Relaxed structures from a DFT study of these cases:
- the reaction Zn(CH3COO)* + F* + CH3COOH(g) → Zn(CH3COO)2* + HF(g) at a top Zn atom (originally bonded to 4 F and 1 O) on fluorinated wurtzite ZnO(10-10), with 11.9 F per nm²
- the reaction Zn(CH3COO)2* → Zn vacancy + Zn(CH3COO)2(g) at a top Zn atom (originally bonded to 4 F and 1 O) on fluorinated wurtzite ZnO(10-10), with 11.9 F per nm²
- the reaction Zn* + 2 F* → Zn vacancy + ZnF2(g) at a top Zn atom (originally bonded to 4 F and 1 O) on fluorinated wurtzite ZnO(10-10), with 11.9 F per nm²
- the reaction Zn* + 2 F* + 2 CH3COOH(g) → Zn vacancy + Zn(CH3COO)2(g) + 2 HF(g) at a top Zn atom (originally bonded to 4 F and 1 O) on fluorinated wurtzite ZnO(10-10), with 11.9 F per nm²
- a top Zn atom (originally bonded to 4 F and 1 O) carrying 1 CH3COO (the surface has 1 F fewer) on fluorinated wurtzite ZnO(10-10), with 11.9 F per nm²
- a top Zn atom (originally bonded to 4 F and 1 O) carrying 2 CH3COO (the surface has 2 F fewer) on fluorinated wurtzite ZnO(10-10), with 11.9 F per nm²

They can include metastable forms and reference structures, such as a clean host or a free molecule. Learned potentials proposed many of the starting structures, and made any amorphous part.

A slab (C4F30H6O52Zn64), relaxed in r2SCAN+rVV10 with the first 72 atoms held:
156
Lattice="12.232 0 0 -5.4269 10.9622 0 0 0 32.5" pbc="T T F"
F 7.604 2.604 6
F 3.189 5.344 6
F -1.225 8.085 6
F 6.592 10.825 6
F 5.708 0.108 6.566
F 1.293 2.848 6.566
F 9.11 5.589 6.566
F 4.696 8.329 6.566
Zn 0.763 1.065 7.164
Zn 8.58 3.806 7.164
Zn 4.166 6.546 7.164
Zn -0.249 9.287 7.164
Zn 6.806 1.475 7.353
Zn 2.391 4.216 7.353
Zn -2.023 6.957 7.353
Zn 5.794 9.697 7.353
O 2.419 0.333 7.753
O 10.237 3.073 7.753
O 5.822 5.814 7.753
O 1.407 8.554 7.753
F 8.484 0.379 7.923
F 4.069 3.119 7.923
F -0.345 5.86 7.923
F 7.472 8.6 7.923
O 11.643 0.29 8.563
Zn 10.093 1.431 8.645
O 7.228 3.031 8.563
Zn 5.678 4.171 8.645
O 2.813 5.771 8.563
Zn 1.264 6.912 8.645
O -1.601 8.512 8.563
Zn -3.151 9.652 8.645
Zn 3.641 1.34 8.679
Zn -0.774 4.081 8.679
Zn 7.043 6.822 8.679
Zn 2.629 9.562 8.679
F 5.519 0.695 8.988
F 1.105 3.436 8.988
F 8.922 6.176 8.988
F 4.507 8.917 8.988
Zn 12.2 0.006 10.413
Zn 7.785 2.747 10.413
Zn 3.371 5.487 10.413
Zn -1.044 8.228 10.413
O 9.46 1.704 10.505
O 5.045 4.444 10.505
O 0.63 7.185 10.505
O -3.784 9.925 10.505
O 3.331 1.725 10.573
O -1.083 4.466 10.573
O 6.734 7.206 10.573
O 2.319 9.947 10.573
Zn 6.114 0.017 10.766
Zn 1.699 2.757 10.766
Zn -2.716 5.498 10.766
Zn 5.102 8.238 10.766
Zn 9.171 0.023 11.44
Zn 10.832 2.724 11.447
Zn 4.756 2.763 11.44
Zn 0.342 5.504 11.44
Zn 6.417 5.465 11.447
Zn -4.073 8.244 11.44
Zn 2.002 8.205 11.447
Zn -2.412 10.946 11.447
O 0.27 1.677 11.48
O 6.446 1.766 11.519
O 8.087 4.417 11.48
O 2.031 4.507 11.519
O -2.384 7.247 11.519
O 3.673 7.158 11.48
O -0.742 9.898 11.48
O 5.433 9.988 11.519
O 2.498 0.292 13.343
O 8.641 0.378 13.32
Zn 0.792 1.288 13.327
O 4.261 3.146 13.315
Zn 8.627 4.05 13.335
O 5.896 5.781 13.329
O -0.146 5.854 13.34
Zn 4.205 6.793 13.344
O 1.463 8.496 13.346
O 7.655 8.628 13.304
Zn -0.197 9.566 13.343
Zn 6.971 1.427 13.38
O 10.315 3.031 13.356
Zn 2.565 4.164 13.39
Zn -1.815 6.888 13.365
Zn 5.97 9.627 13.369
Zn 7.325 6.869 14.013
Zn 2.901 9.582 14.032
Zn 3.885 1.417 14.08
O 1.145 3.018 14.143
Zn -0.472 4.104 14.12
O 8.95 5.824 14.145
O 5.535 0.362 14.223
O 4.543 8.559 14.195
O 11.658 0.326 14.332
O -1.564 8.572 14.297
Zn 9.988 1.366 14.41
O 7.278 3.079 14.35
Zn 5.589 4.13 14.437
O 2.893 5.818 14.362
Zn -3.242 9.596 14.414
Zn 1.198 6.816 14.452
F 6.748 7.514 15.823
F 3.315 2.088 15.882
F -1.195 4.747 15.876
F 2.213 10.053 15.878
Zn 9.204 5.469 16.03
Zn 5.771 0.039 16.116
Zn 1.423 2.733 16.084
Zn 4.877 8.12 16.066
Zn 0.081 0.058 16.165
Zn 7.885 2.793 16.209
F 1.334 4.694 16.167
Zn -1.017 8.344 16.164
O 9.395 1.567 16.275
O 5.115 4.466 16.276
Zn 3.402 5.45 16.302
O 0.604 7.297 16.311
O -3.785 9.913 16.266
F -2.695 7.325 16.623
F 6.27 1.762 16.897
F 5.277 9.917 16.871
O 3.592 7.215 17.015
O 0.243 1.702 17.056
O 8.156 4.42 17.108
O -0.778 9.94 17.109
Zn 2.018 8.223 17.236
Zn 9.026 0.034 17.469
Zn 0.176 5.702 17.457
Zn 7.993 8.352 17.456
Zn 10.764 2.279 17.646
Zn 4.582 2.94 17.619
Zn 6.462 5.172 17.587
Zn -2.449 10.672 17.676
O 3.017 4.225 17.979
F 6.962 6.943 18.27
F 2.489 9.714 18.345
F 3.606 1.404 18.356
O -1.024 3.954 18.489
O -1.405 6.093 18.63
F -3.44 9.457 18.831
F 9.835 1.083 18.871
F 5.75 3.893 18.878
O 1.533 5.579 18.93
C 2.424 4.698 19.016
C -1.719 4.922 18.969
H 8.937 3.718 19.761
C 9.422 4.673 19.949
H 8.701 5.487 19.929
H 2.668 3.08 20.343
C 2.831 4.16 20.346
H 3.904 4.313 20.474
H 9.876 4.635 20.944
H 2.269 4.629 21.147

A slab (C4F30H6O52Zn64), relaxed in r2SCAN+rVV10 with the first 72 atoms held:
156
Lattice="12.232 0 0 -5.4269 10.9622 0 0 0 32.5" pbc="T T F"
F 7.604 2.604 6
F 3.189 5.344 6
F -1.225 8.085 6
F 6.592 10.825 6
F 5.708 0.108 6.566
F 1.293 2.848 6.566
F 9.11 5.589 6.566
F 4.696 8.329 6.566
Zn 0.763 1.065 7.164
Zn 8.58 3.806 7.164
Zn 4.166 6.546 7.164
Zn -0.249 9.287 7.164
Zn 6.806 1.475 7.353
Zn 2.391 4.216 7.353
Zn -2.023 6.957 7.353
Zn 5.794 9.697 7.353
O 2.419 0.333 7.753
O 10.237 3.073 7.753
O 5.822 5.814 7.753
O 1.407 8.554 7.753
F 8.484 0.379 7.923
F 4.069 3.119 7.923
F -0.345 5.86 7.923
F 7.472 8.6 7.923
O 11.643 0.29 8.563
Zn 10.093 1.431 8.645
O 7.228 3.031 8.563
Zn 5.678 4.171 8.645
O 2.813 5.771 8.563
Zn 1.264 6.912 8.645
O -1.601 8.512 8.563
Zn -3.151 9.652 8.645
Zn 3.641 1.34 8.679
Zn -0.774 4.081 8.679
Zn 7.043 6.822 8.679
Zn 2.629 9.562 8.679
F 5.519 0.695 8.988
F 1.105 3.436 8.988
F 8.922 6.176 8.988
F 4.507 8.917 8.988
Zn 12.2 0.006 10.413
Zn 7.785 2.747 10.413
Zn 3.371 5.487 10.413
Zn -1.044 8.228 10.413
O 9.46 1.704 10.505
O 5.045 4.444 10.505
O 0.63 7.185 10.505
O -3.784 9.925 10.505
O 3.331 1.725 10.573
O -1.083 4.466 10.573
O 6.734 7.206 10.573
O 2.319 9.947 10.573
Zn 6.114 0.017 10.766
Zn 1.699 2.757 10.766
Zn -2.716 5.498 10.766
Zn 5.102 8.238 10.766
Zn 9.171 0.023 11.44
Zn 10.832 2.724 11.447
Zn 4.756 2.763 11.44
Zn 0.342 5.504 11.44
Zn 6.417 5.465 11.447
Zn -4.073 8.244 11.44
Zn 2.002 8.205 11.447
Zn -2.412 10.946 11.447
O 0.27 1.677 11.48
O 6.446 1.766 11.519
O 8.087 4.417 11.48
O 2.031 4.507 11.519
O -2.384 7.247 11.519
O 3.673 7.158 11.48
O -0.742 9.898 11.48
O 5.433 9.988 11.519
O 2.496 0.289 13.344
O 8.646 0.381 13.313
Zn 0.792 1.282 13.323
O 4.253 3.139 13.317
Zn 8.619 4.05 13.338
O 5.893 5.766 13.341
O -0.139 5.865 13.337
Zn 4.204 6.788 13.34
O 1.472 8.511 13.348
O 7.659 8.62 13.307
Zn -0.193 9.576 13.347
Zn 6.974 1.421 13.381
O 10.309 3.033 13.354
Zn 2.556 4.151 13.387
Zn -1.808 6.899 13.365
Zn 5.976 9.624 13.362
Zn 7.331 6.856 14.009
Zn 3.886 1.408 14.093
O 1.122 3.022 14.142
Zn -0.485 4.116 14.093
O 8.965 5.823 14.145
Zn 2.899 9.595 14.06
O 5.538 0.366 14.229
O 4.542 8.558 14.183
O 11.653 0.325 14.324
O 2.875 5.814 14.346
O -1.542 8.569 14.314
Zn 9.982 1.368 14.414
O 7.281 3.072 14.358
Zn 5.59 4.103 14.442
Zn -3.225 9.584 14.414
Zn 1.196 6.844 14.454
F 6.775 7.477 15.828
F 3.279 2.087 15.872
F -1.141 4.783 15.877
F 2.253 10.18 15.877
Zn 9.234 5.486 16.032
Zn 4.898 8.119 16.037
Zn 5.804 0.052 16.134
Zn 1.373 2.666 16.062
Zn 0.063 0.013 16.15
Zn 7.897 2.788 16.223
Zn 3.425 5.41 16.239
Zn -0.954 8.363 16.185
O 9.405 1.563 16.279
O 5.101 4.406 16.298
F 1.439 4.614 16.272
O 0.633 7.271 16.317
O -3.789 9.894 16.255
F -2.633 7.32 16.666
F 6.289 1.771 16.934
F 5.265 9.901 16.86
O 3.725 7.127 17.021
O 0.249 1.631 17.085
O 8.156 4.441 17.082
O -0.815 9.992 17.087
Zn 0.168 5.652 17.432
Zn 3.542 10.933 17.426
Zn 2.071 7.902 17.498
Zn 8.031 8.347 17.463
Zn 6.467 5.192 17.576
Zn 10.764 2.194 17.672
Zn 4.572 2.991 17.685
Zn -2.477 10.728 17.654
O 3.068 4.45 18.215
F 3.561 1.485 18.34
F 6.992 6.948 18.286
F 2.511 9.573 18.333
O -0.979 3.895 18.468
O -1.362 6.025 18.68
O 1.688 6.111 18.76
F -3.436 9.495 18.825
F 9.764 1.013 18.853
F 5.793 3.923 18.896
C -1.679 4.845 18.978
C 2.663 5.315 19.037
H 8.964 3.616 19.708
C 9.452 4.56 19.939
H 8.735 5.377 19.944
H 4.088 6.273 20.224
C 3.344 5.48 20.352
H 3.873 4.573 20.631
H 9.897 4.478 20.935
H 2.642 5.801 21.116

A slab (C4F30H6O52Zn64), relaxed in r2SCAN+rVV10 with the first 72 atoms held:
156
Lattice="12.232 0 0 -5.4269 10.9622 0 0 0 32.5" pbc="T T F"
F 7.604 2.604 6
F 3.189 5.344 6
F -1.225 8.085 6
F 6.592 10.825 6
F 5.708 0.108 6.566
F 1.293 2.848 6.566
F 9.11 5.589 6.566
F 4.696 8.329 6.566
Zn 0.763 1.065 7.164
Zn 8.58 3.806 7.164
Zn 4.166 6.546 7.164
Zn -0.249 9.287 7.164
Zn 6.806 1.475 7.353
Zn 2.391 4.216 7.353
Zn -2.023 6.957 7.353
Zn 5.794 9.697 7.353
O 2.419 0.333 7.753
O 10.237 3.073 7.753
O 5.822 5.814 7.753
O 1.407 8.554 7.753
F 8.484 0.379 7.923
F 4.069 3.119 7.923
F -0.345 5.86 7.923
F 7.472 8.6 7.923
O 11.643 0.29 8.563
Zn 10.093 1.431 8.645
O 7.228 3.031 8.563
Zn 5.678 4.171 8.645
O 2.813 5.771 8.563
Zn 1.264 6.912 8.645
O -1.601 8.512 8.563
Zn -3.151 9.652 8.645
Zn 3.641 1.34 8.679
Zn -0.774 4.081 8.679
Zn 7.043 6.822 8.679
Zn 2.629 9.562 8.679
F 5.519 0.695 8.988
F 1.105 3.436 8.988
F 8.922 6.176 8.988
F 4.507 8.917 8.988
Zn 12.2 0.006 10.413
Zn 7.785 2.747 10.413
Zn 3.371 5.487 10.413
Zn -1.044 8.228 10.413
O 9.46 1.704 10.505
O 5.045 4.444 10.505
O 0.63 7.185 10.505
O -3.784 9.925 10.505
O 3.331 1.725 10.573
O -1.083 4.466 10.573
O 6.734 7.206 10.573
O 2.319 9.947 10.573
Zn 6.114 0.017 10.766
Zn 1.699 2.757 10.766
Zn -2.716 5.498 10.766
Zn 5.102 8.238 10.766
Zn 9.171 0.023 11.44
Zn 10.832 2.724 11.447
Zn 4.756 2.763 11.44
Zn 0.342 5.504 11.44
Zn 6.417 5.465 11.447
Zn -4.073 8.244 11.44
Zn 2.002 8.205 11.447
Zn -2.412 10.946 11.447
O 0.27 1.677 11.48
O 6.446 1.766 11.519
O 8.087 4.417 11.48
O 2.031 4.507 11.519
O -2.384 7.247 11.519
O 3.673 7.158 11.48
O -0.742 9.898 11.48
O 5.433 9.988 11.519
O 2.485 0.284 13.343
O 8.655 0.397 13.298
Zn 0.801 1.313 13.336
O 10.305 3.043 13.347
O 4.241 3.137 13.308
Zn 8.613 4.061 13.34
O 5.89 5.777 13.343
O -0.146 5.871 13.333
Zn 4.199 6.798 13.341
O 1.468 8.5 13.345
O 7.665 8.598 13.317
Zn -0.199 9.558 13.345
Zn 6.977 1.416 13.379
Zn 2.557 4.16 13.387
Zn -1.828 6.894 13.373
Zn 5.989 9.613 13.365
Zn 3.91 1.381 14.047
Zn 2.907 9.594 14.01
Zn -0.498 4.125 14.083
Zn 7.33 6.849 14.067
O 5.548 0.349 14.213
O 1.128 3.06 14.196
O 8.968 5.807 14.189
O 4.541 8.56 14.192
O 11.662 0.329 14.308
O 7.256 3.082 14.341
O 2.845 5.83 14.34
O -1.529 8.553 14.333
Zn 9.996 1.368 14.395
Zn 5.571 4.115 14.421
Zn -3.212 9.569 14.422
Zn 1.165 6.861 14.482
F 3.331 2.045 15.834
F 6.674 7.487 15.845
F 2.285 10.239 15.776
F -1.055 4.777 15.898
Zn 0.061 0.016 16.14
Zn 1.422 2.659 16.087
Zn 9.294 5.457 16.087
Zn 4.798 8.175 16.081
Zn 0.422 10.929 16.114
Zn 7.915 2.812 16.182
Zn 3.448 5.558 16.213
Zn -0.937 8.283 16.22
O -3.81 9.878 16.248
O 9.441 1.632 16.253
O 5.017 4.422 16.275
O 0.637 7.172 16.369
F -2.685 7.331 16.62
F 1.819 4.468 16.704
F 6.293 1.751 16.869
F 5.245 9.946 16.859
O -0.823 9.96 17.05
O 0.269 1.628 17.077
O 8.084 4.462 17.059
O 3.589 7.22 17.08
Zn 8.979 0.086 17.4
Zn 4.618 2.844 17.466
Zn 7.989 8.332 17.458
Zn 6.399 5.185 17.599
Zn 0.229 5.605 17.554
Zn -2.479 10.685 17.64
Zn 10.811 2.227 17.676
Zn 1.963 8.006 17.706
F 2.361 9.86 18.219
F 3.512 1.496 18.269
F 6.961 6.929 18.288
O -1.048 3.947 18.441
O -1.503 6.062 18.64
F 5.501 3.943 18.808
F -3.447 9.47 18.812
F 9.795 1.083 18.854
C -1.778 4.879 18.95
O 1.33 5.445 19.181
O 1.422 7.645 19.534
H 8.935 3.58 19.714
C 9.376 4.553 19.924
H 8.621 5.335 19.928
C 1.439 6.45 19.943
H 9.833 4.507 20.916
C 1.576 6.201 21.415
H 2.276 5.385 21.583
H 0.605 5.879 21.798
H 1.887 7.101 21.937

A slab (C4F30H6O52Zn64), relaxed in r2SCAN+rVV10 with the first 72 atoms held:
156
Lattice="12.232 0 0 -5.4269 10.9622 0 0 0 32.5" pbc="T T F"
F 7.604 2.604 6
F 3.189 5.344 6
F -1.225 8.085 6
F 6.592 10.825 6
F 5.708 0.108 6.566
F 1.293 2.848 6.566
F 9.11 5.589 6.566
F 4.696 8.329 6.566
Zn 0.763 1.065 7.164
Zn 8.58 3.806 7.164
Zn 4.166 6.546 7.164
Zn -0.249 9.287 7.164
Zn 6.806 1.475 7.353
Zn 2.391 4.216 7.353
Zn -2.023 6.957 7.353
Zn 5.794 9.697 7.353
O 2.419 0.333 7.753
O 10.237 3.073 7.753
O 5.822 5.814 7.753
O 1.407 8.554 7.753
F 8.484 0.379 7.923
F 4.069 3.119 7.923
F -0.345 5.86 7.923
F 7.472 8.6 7.923
O 11.643 0.29 8.563
Zn 10.093 1.431 8.645
O 7.228 3.031 8.563
Zn 5.678 4.171 8.645
O 2.813 5.771 8.563
Zn 1.264 6.912 8.645
O -1.601 8.512 8.563
Zn -3.151 9.652 8.645
Zn 3.641 1.34 8.679
Zn -0.774 4.081 8.679
Zn 7.043 6.822 8.679
Zn 2.629 9.562 8.679
F 5.519 0.695 8.988
F 1.105 3.436 8.988
F 8.922 6.176 8.988
F 4.507 8.917 8.988
Zn 12.2 0.006 10.413
Zn 7.785 2.747 10.413
Zn 3.371 5.487 10.413
Zn -1.044 8.228 10.413
O 9.46 1.704 10.505
O 5.045 4.444 10.505
O 0.63 7.185 10.505
O -3.784 9.925 10.505
O 3.331 1.725 10.573
O -1.083 4.466 10.573
O 6.734 7.206 10.573
O 2.319 9.947 10.573
Zn 6.114 0.017 10.766
Zn 1.699 2.757 10.766
Zn -2.716 5.498 10.766
Zn 5.102 8.238 10.766
Zn 9.171 0.023 11.44
Zn 10.832 2.724 11.447
Zn 4.756 2.763 11.44
Zn 0.342 5.504 11.44
Zn 6.417 5.465 11.447
Zn -4.073 8.244 11.44
Zn 2.002 8.205 11.447
Zn -2.412 10.946 11.447
O 0.27 1.677 11.48
O 6.446 1.766 11.519
O 8.087 4.417 11.48
O 2.031 4.507 11.519
O -2.384 7.247 11.519
O 3.673 7.158 11.48
O -0.742 9.898 11.48
O 5.433 9.988 11.519
O 2.485 0.285 13.342
O 8.655 0.397 13.298
Zn 0.801 1.313 13.336
O 10.305 3.043 13.347
O 4.241 3.137 13.308
Zn 8.613 4.061 13.34
O 5.89 5.777 13.344
O -0.147 5.871 13.333
Zn 4.199 6.798 13.341
O 1.468 8.5 13.345
O 7.666 8.598 13.317
Zn -0.199 9.558 13.345
Zn 6.977 1.416 13.379
Zn 2.557 4.16 13.387
Zn -1.828 6.894 13.373
Zn 5.989 9.612 13.365
Zn 3.911 1.381 14.047
Zn 2.907 9.594 14.01
Zn -0.498 4.125 14.083
Zn 7.33 6.849 14.067
O 5.548 0.349 14.213
O 1.128 3.06 14.196
O 8.968 5.807 14.19
O 4.54 8.56 14.192
O 11.662 0.329 14.308
O 7.256 3.082 14.34
O 2.845 5.83 14.34
O -1.529 8.553 14.333
Zn 9.996 1.367 14.395
Zn 5.571 4.115 14.421
Zn -3.212 9.57 14.421
Zn 1.165 6.861 14.482
F 3.332 2.047 15.834
F 6.675 7.491 15.845
F 2.285 10.239 15.776
F -1.055 4.779 15.898
Zn 0.061 0.017 16.14
Zn 1.422 2.659 16.088
Zn 9.294 5.457 16.087
Zn 4.798 8.175 16.081
Zn 0.422 10.928 16.114
Zn 7.914 2.811 16.182
Zn 3.449 5.558 16.212
Zn -0.937 8.283 16.22
O -3.81 9.879 16.248
O 9.44 1.632 16.253
O 5.017 4.422 16.274
O 0.636 7.172 16.369
F -2.686 7.331 16.618
F 1.819 4.468 16.705
F 6.292 1.751 16.869
F 5.245 9.946 16.859
O 0.268 1.629 17.076
O 8.084 4.461 17.059
O 3.589 7.22 17.08
O -0.823 9.959 17.051
Zn 8.978 0.086 17.4
Zn 4.617 2.843 17.465
Zn 7.987 8.332 17.456
Zn 6.398 5.183 17.599
Zn 0.227 5.605 17.553
Zn -2.479 10.684 17.64
Zn 10.81 2.226 17.677
Zn 1.962 8.005 17.707
F 2.36 9.86 18.219
F 3.511 1.495 18.268
F 6.959 6.928 18.287
O -1.051 3.947 18.441
O -1.506 6.062 18.639
F 5.5 3.941 18.808
F -3.448 9.468 18.811
F 9.794 1.082 18.854
C -1.781 4.88 18.949
O 1.323 5.444 19.184
O 1.421 7.644 19.533
H 8.932 3.582 19.714
C 9.374 4.553 19.925
H 8.621 5.337 19.931
C 1.434 6.449 19.944
H 9.833 4.505 20.916
C 1.56 6.206 21.418
H 2.152 5.311 21.598
H 0.558 6.025 21.814
H 1.984 7.07 21.921

A slab (C4F30H6O52Zn64), relaxed in r2SCAN+rVV10 with the first 72 atoms held:
156
Lattice="12.232 0 0 -5.4269 10.9622 0 0 0 32.5" pbc="T T F"
F 7.604 2.604 6
F 3.189 5.344 6
F -1.225 8.085 6
F 6.592 10.825 6
F 5.708 0.108 6.566
F 1.293 2.848 6.566
F 9.11 5.589 6.566
F 4.696 8.329 6.566
Zn 0.763 1.065 7.164
Zn 8.58 3.806 7.164
Zn 4.166 6.546 7.164
Zn -0.249 9.287 7.164
Zn 6.806 1.475 7.353
Zn 2.391 4.216 7.353
Zn -2.023 6.957 7.353
Zn 5.794 9.697 7.353
O 2.419 0.333 7.753
O 10.237 3.073 7.753
O 5.822 5.814 7.753
O 1.407 8.554 7.753
F 8.484 0.379 7.923
F 4.069 3.119 7.923
F -0.345 5.86 7.923
F 7.472 8.6 7.923
O 11.643 0.29 8.563
Zn 10.093 1.431 8.645
O 7.228 3.031 8.563
Zn 5.678 4.171 8.645
O 2.813 5.771 8.563
Zn 1.264 6.912 8.645
O -1.601 8.512 8.563
Zn -3.151 9.652 8.645
Zn 3.641 1.34 8.679
Zn -0.774 4.081 8.679
Zn 7.043 6.822 8.679
Zn 2.629 9.562 8.679
F 5.519 0.695 8.988
F 1.105 3.436 8.988
F 8.922 6.176 8.988
F 4.507 8.917 8.988
Zn 12.2 0.006 10.413
Zn 7.785 2.747 10.413
Zn 3.371 5.487 10.413
Zn -1.044 8.228 10.413
O 9.46 1.704 10.505
O 5.045 4.444 10.505
O 0.63 7.185 10.505
O -3.784 9.925 10.505
O 3.331 1.725 10.573
O -1.083 4.466 10.573
O 6.734 7.206 10.573
O 2.319 9.947 10.573
Zn 6.114 0.017 10.766
Zn 1.699 2.757 10.766
Zn -2.716 5.498 10.766
Zn 5.102 8.238 10.766
Zn 9.171 0.023 11.44
Zn 10.832 2.724 11.447
Zn 4.756 2.763 11.44
Zn 0.342 5.504 11.44
Zn 6.417 5.465 11.447
Zn -4.073 8.244 11.44
Zn 2.002 8.205 11.447
Zn -2.412 10.946 11.447
O 0.27 1.677 11.48
O 6.446 1.766 11.519
O 8.087 4.417 11.48
O 2.031 4.507 11.519
O -2.384 7.247 11.519
O 3.673 7.158 11.48
O -0.742 9.898 11.48
O 5.433 9.988 11.519
O 2.479 0.308 13.318
O 8.639 0.344 13.324
Zn 0.801 1.354 13.35
O 10.302 3.048 13.317
O 4.236 3.096 13.334
O 5.912 5.8 13.346
O -0.197 5.887 13.281
Zn 4.232 6.816 13.342
O 7.625 8.539 13.321
O 1.484 8.583 13.318
Zn -0.212 9.574 13.35
Zn 6.974 1.383 13.369
Zn 2.587 4.141 13.371
Zn 8.63 4.119 13.375
Zn -1.885 6.897 13.398
Zn 5.958 9.601 13.372
Zn 3.942 1.344 14.091
Zn -0.532 4.141 14.058
Zn 7.417 6.753 14.145
O 1.134 3.111 14.212
O 7.237 3.078 14.235
Zn 1.198 6.864 14.174
O 4.511 8.562 14.198
O 5.573 0.307 14.293
O 11.661 0.34 14.302
O 2.822 5.834 14.331
O 9.068 5.781 14.331
O -1.589 8.595 14.345
Zn -3.302 9.607 14.328
Zn 2.851 9.64 14.276
Zn 9.972 1.385 14.352
Zn 5.595 4.126 14.404
F 6.715 7.564 15.844
F 3.102 1.634 15.867
F -0.857 4.733 15.873
F 0.613 7.441 16.025
Zn 1.355 2.832 16.11
Zn 7.811 2.913 16.119
Zn 4.823 8.191 16.068
Zn 0.011 0.106 16.157
O 9.366 1.772 16.164
O 4.96 4.49 16.193
Zn 3.387 5.6 16.205
Zn -1.117 8.431 16.206
O -3.825 9.916 16.209
O 2.355 9.956 16.156
Zn 0.656 10.953 16.191
Zn 9.575 5.252 16.454
F 6.079 1.922 16.706
O 7.819 4.684 16.699
F 5.296 9.937 16.845
F -2.523 7.256 16.954
O 0.233 1.731 17.074
F 2.422 4.095 17.095
O 3.591 7.249 17.093
O -0.791 10.057 17.149
Zn 8.953 0.193 17.285
Zn 2.074 8.338 17.259
Zn 7.971 8.343 17.349
Zn -2.558 10.96 17.345
Zn 4.417 3.032 17.446
Zn 6.28 5.31 17.545
Zn 10.774 2.421 17.567
F 10.183 4.122 18.077
F 3.563 1.533 18.324
F 6.896 7.05 18.296
O 7.332 0.199 18.464
F 10.123 0.925 18.663
F 0.896 8.378 18.726
F 5.364 4.116 18.781
O -3.345 9.522 18.75
H 7.845 2.75 19.139
Zn -0.247 9.929 19.057
C 6.919 0.862 19.48
C -2.875 9.107 19.883
C 7.654 2.063 19.967
O 5.871 0.482 20.065
O -1.684 9.268 20.21
H 8.63 1.749 20.338
H 7.982 7.551 20.316
H 7.083 2.568 20.739
C -3.818 8.422 20.813
H 7.584 9.095 21.034
H -3.312 8.128 21.727
